Relaxed structures from a DFT study of these cases:
- interstitial H in Cu (Fm-3m)
- a neutral Cu vacancy in Cu (Fm-3m)
- H trapped at a vacancy in Cu (Fm-3m)
- H migration by the interstitial mechanism in Cu (Fm-3m)

They can include metastable forms, forms that only their symmetry keeps from distorting, and reference structures, such as a clean host or a free molecule. Many lattices were held, and may come from another functional. Learned potentials proposed many of the starting structures, and made any amorphous part.

A supercell (108 Cu and 1 H atoms), relaxed in r2SCAN:
109
Lattice="0 0 10.7382 10.7382 0 0 0 10.7382 0" pbc="T T T"
Cu 7.161 7.161 -0.001
Cu 7.163 10.737 -0.001
H 1.788 1.789 1.791
Cu 3.621 1.79 1.79
Cu 7.161 1.791 1.791
Cu 10.695 1.792 1.794
Cu 1.789 3.622 1.792
Cu 5.373 3.583 1.789
Cu 8.943 3.585 1.792
Cu 3.584 5.372 1.789
Cu 7.159 5.371 1.789
Cu 10.73 5.373 1.791
Cu 1.791 7.16 1.791
Cu 5.372 7.161 1.788
Cu 8.945 7.16 1.791
Cu 3.584 8.945 1.79
Cu 7.162 8.945 1.791
Cu 10.731 8.944 1.792
Cu 1.789 10.697 1.793
Cu 5.374 10.731 1.79
Cu 8.945 10.732 1.793
Cu 1.788 1.787 3.624
Cu 5.372 1.79 3.584
Cu 8.943 1.792 3.587
Cu 3.589 3.588 3.588
Cu 7.159 3.58 3.581
Cu 10.725 3.59 3.592
Cu 1.791 5.372 3.585
Cu 5.372 5.372 3.58
Cu 8.942 5.374 3.582
Cu 3.581 7.16 3.578
Cu 7.159 7.159 3.579
Cu 10.736 7.159 3.581
Cu 1.792 8.943 3.585
Cu 5.374 8.943 3.58
Cu 8.943 8.942 3.582
Cu 3.59 10.725 3.589
Cu 7.16 10.736 3.581
Cu 10.725 10.725 3.592
Cu 3.585 1.79 5.374
Cu 7.159 1.791 5.373
Cu 10.73 1.79 5.375
Cu 1.792 3.584 5.374
Cu 5.372 3.581 5.375
Cu 8.942 3.582 5.376
Cu 3.582 5.373 5.375
Cu 7.158 5.37 5.372
Cu 10.736 5.374 5.375
Cu 1.793 7.16 5.372
Cu 5.37 7.159 5.371
Cu 8.945 7.159 5.372
Cu 3.583 8.942 5.375
Cu 7.16 8.945 5.37
Cu 10.736 8.942 5.374
Cu 1.792 10.729 5.375
Cu 5.373 10.735 5.374
Cu 8.943 10.734 5.374
Cu 1.791 1.79 7.161
Cu 5.371 1.79 7.163
Cu 8.945 1.791 7.16
Cu 3.58 3.58 7.163
Cu 7.159 3.579 7.162
Cu 10.737 3.58 7.16
Cu 1.792 5.372 7.162
Cu 5.37 5.371 7.162
Cu 8.945 5.372 7.16
Cu 0 7.16 7.16
Cu 3.58 7.16 7.162
Cu 7.16 7.161 7.16
Cu 1.792 8.945 7.161
Cu 5.372 8.945 7.161
Cu 8.946 8.945 7.159
Cu 3.581 10.735 7.162
Cu 7.16 10.737 7.16
Cu 10.736 10.735 7.159
Cu 3.583 1.79 8.946
Cu 7.162 1.79 8.945
Cu 10.731 1.791 8.944
Cu 1.79 3.584 8.945
Cu 5.374 3.581 8.945
Cu 8.943 3.582 8.943
Cu 3.58 5.375 8.946
Cu 7.16 5.372 8.946
Cu 10.735 5.375 8.944
Cu 1.791 7.162 8.947
Cu 5.372 7.161 8.947
Cu 8.946 7.161 8.945
Cu 3.582 8.944 8.945
Cu 7.162 8.946 8.946
Cu 10.735 8.944 8.943
Cu 1.79 10.731 8.945
Cu 5.377 10.734 8.945
Cu 8.945 10.735 8.943
Cu 1.789 1.791 10.698
Cu 5.374 1.789 10.731
Cu 8.945 1.791 10.731
Cu 3.588 3.588 10.727
Cu 7.161 3.579 10.735
Cu 10.726 3.589 10.727
Cu 1.789 5.373 10.731
Cu 5.374 5.374 10.735
Cu 8.944 5.375 10.735
Cu 3.579 7.161 10.737
Cu 10.736 7.16 10.737
Cu 1.789 8.946 10.732
Cu 5.377 8.945 10.736
Cu 8.945 8.944 10.736
Cu 3.589 10.727 10.726
Cu 10.725 10.727 10.727

A supercell (108 Cu and 1 H atoms), relaxed in r2SCAN:
109
Lattice="0 0 10.7382 10.7382 0 0 0 10.7382 0" pbc="T T T"
Cu 3.634 1.735 1.736
Cu 1.736 3.634 1.737
Cu 7.162 1.788 1.789
Cu 10.721 1.785 1.785
Cu 5.387 3.584 1.785
Cu 8.946 3.581 1.789
Cu 3.585 5.386 1.786
Cu 7.164 5.375 1.789
Cu 10.723 5.385 1.789
Cu 1.788 7.162 1.789
Cu 5.375 7.165 1.789
Cu 8.945 7.163 1.79
Cu 3.581 8.946 1.789
Cu 7.163 8.944 1.79
Cu 10.732 8.943 1.789
Cu 1.785 10.721 1.786
Cu 5.385 10.722 1.789
Cu 8.944 10.732 1.789
H 2.685 2.684 2.685
Cu 1.736 1.736 3.634
Cu 5.387 1.784 3.586
Cu 8.946 1.788 3.582
Cu 3.634 3.633 3.634
Cu 7.162 3.581 3.582
Cu 10.721 3.585 3.585
Cu 1.785 5.387 3.586
Cu 5.385 5.384 3.582
Cu 8.943 5.375 3.581
Cu 3.581 7.162 3.582
Cu 7.163 7.163 3.581
Cu 10.732 7.164 3.582
Cu 1.788 8.945 3.582
Cu 5.376 8.943 3.582
Cu 8.945 8.944 3.581
Cu 3.584 10.721 3.586
Cu 7.165 10.732 3.582
Cu 10.723 10.722 3.582
Cu 3.585 1.784 5.388
Cu 7.165 1.788 5.376
Cu 10.723 1.788 5.386
Cu 1.785 3.584 5.388
Cu 5.385 3.58 5.386
Cu 8.943 3.581 5.376
Cu 3.581 5.384 5.386
Cu 7.164 5.375 5.376
Cu 10.735 5.372 5.374
Cu 1.789 7.164 5.376
Cu 5.375 7.163 5.376
Cu 8.946 7.161 5.374
Cu 3.581 8.943 5.376
Cu 7.162 8.946 5.374
Cu 10.733 8.943 5.376
Cu 1.788 10.722 5.386
Cu 5.373 10.735 5.373
Cu 8.944 10.732 5.376
Cu 1.788 1.788 7.163
Cu 5.376 1.788 7.165
Cu 8.945 1.789 7.164
Cu 3.582 3.581 7.163
Cu 7.163 3.579 7.164
Cu 10.732 3.581 7.165
Cu 1.789 5.375 7.165
Cu 5.375 5.375 7.164
Cu 8.946 5.373 7.162
Cu 3.58 7.162 7.163
Cu 7.162 7.161 7.162
Cu 10.735 7.161 7.162
Cu 1.79 8.944 7.163
Cu 5.373 8.946 7.162
Cu 8.946 8.945 7.162
Cu 3.581 10.732 7.165
Cu 7.162 10.734 7.162
Cu 10.733 10.732 7.165
Cu 3.582 1.788 8.946
Cu 7.163 1.789 8.945
Cu 10.732 1.788 8.944
Cu 1.788 3.581 8.947
Cu 5.376 3.581 8.944
Cu 8.945 3.58 8.946
Cu 3.581 5.375 8.944
Cu 7.161 5.373 8.947
Cu 10.733 5.375 8.945
Cu 1.79 7.163 8.945
Cu 5.373 7.161 8.947
Cu 8.946 7.162 8.947
Cu 3.58 8.944 8.945
Cu 7.162 8.945 8.947
Cu 10.735 8.946 8.947
Cu 1.789 10.732 8.944
Cu 5.375 10.732 8.944
Cu 8.947 10.734 8.947
Cu 1.785 1.785 10.722
Cu 5.385 1.788 10.723
Cu 8.943 1.788 10.733
Cu 3.585 3.584 10.722
Cu 7.164 3.581 10.733
Cu 10.723 3.581 10.724
Cu 1.789 5.385 10.724
Cu 5.372 5.372 10.736
Cu 8.944 5.375 10.734
Cu 3.581 7.164 10.733
Cu 7.161 7.161 10.736
Cu 10.733 7.164 10.734
Cu 1.789 8.943 10.733
Cu 5.375 8.944 10.733
Cu 8.946 8.946 10.736
Cu 3.581 10.722 10.723
Cu 7.164 10.732 10.733
Cu 10.735 10.735 10.736

A supercell (107 Cu and 1 H atoms), relaxed in r2SCAN:
108
Lattice="0 0 10.7382 10.7382 0 0 0 10.7382 0" pbc="T T T"
Cu 5.368 1.792 0.002
Cu 3.59 3.589 0.001
Cu 7.152 3.586 0.003
Cu 1.791 5.372 -0.001
Cu 5.371 5.369 0.006
Cu 8.946 5.369 -0.001
Cu 3.587 7.151 0.002
Cu 7.15 7.152 0.001
Cu 5.369 8.946 0.001
H 0.002 -0.001 1.695
Cu 8.939 0.003 1.748
Cu 0.006 1.798 1.744
Cu 10.737 8.939 1.748
Cu 1.804 10.735 1.748
Cu 5.366 -0.001 1.794
Cu 3.574 1.789 1.79
Cu 7.163 1.789 1.789
Cu 1.792 3.575 1.785
Cu 5.369 3.577 1.799
Cu 8.953 3.571 1.786
Cu 3.577 5.371 1.797
Cu 7.164 5.368 1.797
Cu 10.737 5.37 1.787
Cu 1.786 7.165 1.787
Cu 5.371 7.161 1.798
Cu 8.946 7.167 1.787
Cu 3.574 8.945 1.789
Cu 7.163 8.952 1.789
Cu 0.002 0.001 3.571
Cu 7.165 0 3.578
Cu 1.796 1.796 3.577
Cu 5.367 1.788 3.584
Cu 8.942 1.797 3.576
Cu 0.003 3.571 3.574
Cu 3.578 3.58 3.584
Cu 7.162 3.577 3.583
Cu 1.785 5.37 3.581
Cu 5.371 5.368 3.588
Cu 8.952 5.367 3.58
Cu 3.577 7.157 3.585
Cu 7.162 7.159 3.584
Cu 10.735 7.165 3.576
Cu 1.798 8.941 3.577
Cu 5.369 8.947 3.585
Cu 8.943 8.942 3.577
Cu 3.571 10.735 3.579
Cu 8.957 0.001 5.362
Cu 0.005 1.782 5.363
Cu 3.574 1.786 5.376
Cu 7.164 1.787 5.375
Cu 1.788 3.576 5.377
Cu 5.37 3.575 5.373
Cu 8.956 3.572 5.375
Cu 3.575 5.369 5.375
Cu 7.166 5.365 5.373
Cu 10.737 5.367 5.37
Cu 1.781 7.161 5.376
Cu 5.372 7.158 5.375
Cu 8.951 7.162 5.377
Cu 3.573 8.944 5.377
Cu 7.164 8.951 5.376
Cu 10.736 8.954 5.363
Cu 1.783 10.734 5.364
Cu 5.366 10.735 5.37
Cu 0.001 -0.001 7.182
Cu 7.163 0.002 7.159
Cu 1.786 1.781 7.172
Cu 5.368 1.787 7.159
Cu 8.959 1.782 7.172
Cu 0.003 3.571 7.164
Cu 3.576 3.576 7.161
Cu 7.165 3.573 7.16
Cu 1.785 5.369 7.164
Cu 5.372 5.366 7.158
Cu 8.952 5.366 7.163
Cu 3.574 7.159 7.162
Cu 7.163 7.161 7.161
Cu 10.734 7.165 7.163
Cu 5.368 8.948 7.161
Cu 1.78 8.952 7.172
Cu 8.953 8.958 7.172
Cu 3.573 10.733 7.16
Cu 5.367 -0.001 8.944
Cu 3.581 1.789 8.946
Cu 7.159 1.79 8.947
Cu 1.792 3.577 8.949
Cu 5.372 3.579 8.945
Cu 8.951 3.574 8.949
Cu 3.579 5.37 8.947
Cu 7.162 5.367 8.947
Cu 10.737 5.37 8.947
Cu 1.786 7.162 8.95
Cu 5.37 7.158 8.946
Cu 8.946 7.163 8.948
Cu 3.577 8.946 8.948
Cu 7.157 8.951 8.947
Cu 8.959 0.002 8.977
Cu 0.004 1.769 8.981
Cu 10.735 8.969 8.979
Cu 1.779 10.735 8.977
Cu 7.155 0.002 10.732
Cu 1.807 1.798 10.72
Cu 8.94 1.798 10.72
Cu 0.004 3.578 10.729
Cu 10.733 7.163 10.73
Cu 1.797 8.939 10.721
Cu 8.935 8.941 10.721
Cu 3.581 10.735 10.731

A supercell (107 Cu and 1 H atoms), relaxed in r2SCAN:
108
Lattice="0 0 10.7382 10.7382 0 0 0 10.7382 0" pbc="T T T"
Cu 3.581 3.581 0.001
Cu 7.166 3.572 0.002
Cu 1.792 5.371 -0.001
Cu 5.373 5.365 0.001
Cu 3.58 7.157 0.001
Cu 7.157 7.157 0.001
Cu 5.366 8.945 -0.001
Cu 1.777 8.961 0
H 10.049 0.69 0.691
Cu 0.017 1.777 1.78
Cu 3.572 1.787 1.788
Cu 7.155 1.791 1.792
Cu 1.787 3.572 1.788
Cu 5.366 3.578 1.791
Cu 8.947 3.582 1.792
Cu 0.002 5.367 1.791
Cu 3.575 5.369 1.791
Cu 7.159 5.372 1.791
Cu 1.79 7.164 1.788
Cu 5.369 7.163 1.791
Cu 8.951 7.165 1.789
Cu 0.009 8.944 1.784
Cu 3.574 8.948 1.788
Cu 7.166 8.951 1.788
Cu 1.792 10.729 1.784
Cu 5.37 10.735 1.791
Cu 8.96 10.72 1.78
Cu 3.581 -0.001 3.583
Cu 7.166 0.001 3.574
Cu 1.787 1.786 3.573
Cu 5.365 1.79 3.58
Cu 8.947 1.791 3.585
Cu 3.577 3.577 3.579
Cu 7.161 3.577 3.578
Cu 10.737 3.572 3.574
Cu 1.791 5.369 3.579
Cu 5.369 5.369 3.58
Cu 8.948 5.372 3.58
Cu 0 7.157 3.583
Cu 3.577 7.161 3.579
Cu 7.161 7.161 3.579
Cu 1.789 8.948 3.576
Cu 5.368 8.947 3.579
Cu 8.951 8.951 3.573
Cu 0.007 10.73 3.588
Cu 5.373 0 5.367
Cu 0.003 1.789 5.37
Cu 3.575 1.79 5.371
Cu 7.159 1.79 5.374
Cu 1.791 3.577 5.371
Cu 5.369 3.579 5.371
Cu 8.948 3.578 5.374
Cu 0 5.365 5.367
Cu 3.578 5.369 5.37
Cu 7.159 5.369 5.371
Cu 1.791 7.161 5.372
Cu 5.369 7.16 5.37
Cu 8.948 7.163 5.371
Cu 0.002 8.945 5.374
Cu 3.577 8.948 5.372
Cu 7.161 8.947 5.371
Cu 1.792 10.736 5.374
Cu 8.949 10.735 5.37
Cu 3.58 -0.001 7.159
Cu 7.157 -0.001 7.159
Cu 1.79 1.787 7.166
Cu 5.369 1.79 7.165
Cu 8.951 1.787 7.167
Cu 0 3.581 7.158
Cu 3.577 3.577 7.162
Cu 7.16 3.577 7.163
Cu 1.791 5.37 7.162
Cu 5.369 5.369 7.161
Cu 8.948 5.369 7.164
Cu 0 7.157 7.159
Cu 3.577 7.162 7.163
Cu 7.16 7.161 7.162
Cu 5.368 8.948 7.163
Cu 8.951 8.948 7.166
Cu 1.788 8.95 7.168
Cu 0.003 10.734 7.168
Cu 0.009 1.781 8.947
Cu 1.789 3.575 8.95
Cu 5.368 3.577 8.949
Cu 0.002 5.371 8.947
Cu 3.577 5.37 8.948
Cu 7.16 5.369 8.949
Cu 5.368 7.161 8.949
Cu 8.951 7.164 8.95
Cu 5.366 10.735 8.947
Cu 8.957 10.728 8.948
Cu 3.573 1.787 8.95
Cu 7.166 1.786 8.953
Cu 8.951 3.572 8.952
Cu 1.788 7.166 8.952
Cu 7.163 8.948 8.95
Cu 0.002 8.96 8.963
Cu 3.572 8.95 8.952
Cu 1.777 10.736 8.963
Cu 1.792 1.781 10.731
Cu 5.37 1.789 10.737
Cu 8.961 1.777 10.723
Cu 0.007 3.587 10.732
Cu 8.949 5.367 10.737
Cu 0.003 7.165 10.737
Cu 8.957 8.945 10.731
Cu 3.572 10.734 10.737
Cu 7.151 10.73 10.732
